Relaxed structures: P-6m2 WC(10-10) on Pn-3m Cu2O(110)

6 cells of WC(10-10) on 2 of Cu2O(110), with [1-210] along [1-10]; the film is strained by +3.2% and −0.2% in the plane and −0.8% along its normal. The learned potential PET-MAD placed the film on the substrate, for up to three pairs of terminations. DFT then relaxed up to 6 Å on each side of the interface, with the rest of the substrate held and the rest of the film rigid, and the same atoms of each slab alone.

The interface (30 C, 64 Cu, 32 O and 30 W atoms), relaxed in r2SCAN+rVV10:
156
Lattice="0 5.996 0 -8.4796 0 0 0 0 48" pbc="T T F"
Cu -6.662 3.002 6.589
Cu -2.422 3.002 6.589
O -8.43 3.002 7.242
O -4.191 3.002 7.242
O -6.235 0.005 7.271
O -1.995 0.005 7.271
Cu -5.117 1.411 7.4
Cu -0.877 1.411 7.4
Cu -5.115 4.595 7.404
Cu -0.875 4.595 7.404
Cu -7.337 0.005 8.718
Cu -3.097 0.005 8.718
Cu -7.556 2.997 8.905
Cu -3.316 2.997 8.905
O -8.429 0.005 10.218
O -4.189 0.005 10.218
Cu -5.24 1.518 10.261
Cu -1 1.518 10.261
O -6.327 3.004 10.285
O -2.087 3.004 10.285
Cu -5.236 4.486 10.256
Cu -0.996 4.486 10.256
Cu -7.42 0 11.74
Cu -3.18 0 11.74
Cu -7.42 2.998 11.74
Cu -3.18 2.998 11.74
O -6.36 0 13.239
O -2.12 0 13.239
Cu -5.3 1.499 13.239
Cu -1.06 1.499 13.239
O -4.24 2.998 13.239
O 0 2.998 13.239
Cu -5.3 4.497 13.239
Cu -1.06 4.497 13.239
Cu -7.42 0 14.738
Cu -3.18 0 14.738
Cu -7.42 2.998 14.738
Cu -3.18 2.998 14.738
O -4.24 0 16.237
O 0 0 16.237
Cu -5.3 1.499 16.237
Cu -1.06 1.499 16.237
O -6.36 2.998 16.237
O -2.12 2.998 16.237
Cu -5.3 4.497 16.237
Cu -1.06 4.497 16.237
Cu -7.42 0 17.736
Cu -3.18 0 17.736
Cu -7.42 2.998 17.736
Cu -3.18 2.998 17.736
O -6.36 0 19.235
O -2.12 0 19.235
Cu -5.3 1.499 19.235
Cu -1.06 1.499 19.235
O -4.24 2.998 19.235
O 0 2.998 19.235
Cu -5.3 4.497 19.235
Cu -1.06 4.497 19.235
Cu -7.42 0 20.734
Cu -3.18 0 20.734
Cu -7.42 2.998 20.734
Cu -3.18 2.998 20.734
O -4.24 0 22.233
O 0 0 22.233
Cu -5.3 1.499 22.233
Cu -1.06 1.499 22.233
O -6.36 2.998 22.233
O -2.12 2.998 22.233
Cu -5.3 4.497 22.233
Cu -1.06 4.497 22.233
Cu -7.42 0 23.732
Cu -3.18 0 23.732
Cu -7.42 2.998 23.732
Cu -3.18 2.998 23.732
O -2.069 0.043 25.179
Cu -5.352 1.459 25.215
Cu -1.034 1.556 25.223
O -8.443 3.045 25.233
O -4.281 2.963 25.203
Cu -5.35 4.464 25.187
Cu -1.024 4.535 25.178
O -6.431 5.954 25.275
Cu -3.308 5.904 26.518
Cu -3.048 3.117 26.57
Cu -7.334 3.06 26.696
Cu -7.592 5.993 26.73
Cu -5.35 1.454 27.841
O -1.794 3.333 27.828
O -4.483 5.81 27.888
Cu -1.14 1.643 28.007
O -0.121 0.12 28.241
O -6.343 2.95 28.204
Cu -5.402 4.493 28.997
Cu -3.245 0.611 29.116
Cu -1.216 4.561 29.147
Cu -7.387 1.47 29.278
C -5.953 1.506 30.829
C -3.057 1.503 30.776
C -0.19 1.52 30.839
C -5.877 4.492 30.829
C -0.255 4.525 30.83
C -3.035 4.508 30.887
W -7.307 0.003 31.524
W -4.485 0.006 31.488
W -1.651 0.022 31.501
W -7.307 3.018 31.521
W -4.477 3.004 31.469
W -1.642 3.018 31.484
C -5.891 0.003 33.186
C -3.07 0.009 33.177
C -0.241 0.012 33.186
C -5.887 3.005 33.178
C -3.065 3.002 33.165
C -0.242 3.014 33.186
W -7.306 1.508 34.003
W -4.479 1.507 33.993
W -1.652 1.509 34.001
W -7.306 4.504 34.012
W -4.48 4.501 33.993
W -1.652 4.503 33.995
C -5.893 1.508 35.67
C -3.066 1.508 35.67
C -0.239 1.508 35.67
C -5.893 4.506 35.67
C -3.066 4.506 35.67
C -0.239 4.506 35.67
W -7.306 0.009 36.494
W -4.479 0.009 36.494
W -1.653 0.009 36.494
W -7.306 3.007 36.494
W -4.479 3.007 36.494
W -1.653 3.007 36.494
C -5.897 0.009 38.162
C -3.07 0.009 38.162
C -0.244 0.009 38.162
C -5.897 3.007 38.162
C -3.07 3.007 38.162
C -0.244 3.007 38.162
W -7.307 1.508 39.006
W -4.481 1.508 39.006
W -1.654 1.508 39.006
W -7.307 4.506 39.006
W -4.481 4.506 39.006
W -1.654 4.506 39.006
C -5.896 1.507 40.711
C -3.07 1.507 40.711
C -0.243 1.507 40.711
C -5.896 4.505 40.711
C -3.07 4.505 40.711
C -0.243 4.505 40.711
W -7.309 0.007 41.401
W -4.482 0.007 41.401
W -1.656 0.007 41.401
W -7.309 3.005 41.401
W -4.482 3.005 41.401
W -1.656 3.005 41.401

The strained slab of P-6m2 WC(10-10) alone (30 C and 30 W atoms), relaxed in r2SCAN+rVV10:
60
Lattice="0 5.996 0 -8.4796 0 0 0 0 24" pbc="T T F"
C -5.907 1.516 6.739
C -3.081 1.516 6.74
C -0.254 1.516 6.74
C -5.907 4.514 6.74
C -3.081 4.514 6.739
C -0.254 4.514 6.74
W -7.321 0.017 7.326
W -4.494 0.017 7.326
W -1.668 0.017 7.326
W -7.321 3.015 7.326
W -4.494 3.015 7.326
W -1.668 3.015 7.326
C -5.907 0.017 9.037
C -3.081 0.017 9.037
C -0.255 0.017 9.037
C -5.907 3.015 9.037
C -3.081 3.015 9.037
C -0.255 3.015 9.037
W -7.321 1.516 9.845
W -4.494 1.516 9.845
W -1.668 1.516 9.845
W -7.321 4.514 9.845
W -4.494 4.514 9.845
W -1.668 4.514 9.845
C -5.908 1.516 11.516
C -3.081 1.516 11.516
C -0.255 1.516 11.516
C -5.908 4.514 11.516
C -3.081 4.514 11.516
C -0.255 4.514 11.516
W -7.321 0.017 12.34
W -4.494 0.017 12.34
W -1.668 0.017 12.34
W -7.321 3.014 12.34
W -4.494 3.014 12.34
W -1.668 3.014 12.34
C -5.912 0.018 14.008
C -3.085 0.018 14.008
C -0.259 0.018 14.008
C -5.912 3.015 14.008
C -3.085 3.015 14.008
C -0.259 3.015 14.008
W -7.323 1.516 14.852
W -4.496 1.516 14.852
W -1.669 1.516 14.852
W -7.323 4.514 14.852
W -4.496 4.514 14.852
W -1.669 4.514 14.852
C -5.911 1.515 16.558
C -3.085 1.515 16.558
C -0.258 1.515 16.558
C -5.911 4.513 16.558
C -3.085 4.513 16.558
C -0.258 4.513 16.558
W -7.324 0.015 17.247
W -4.497 0.015 17.247
W -1.671 0.015 17.247
W -7.324 3.013 17.247
W -4.497 3.013 17.247
W -1.671 3.013 17.247
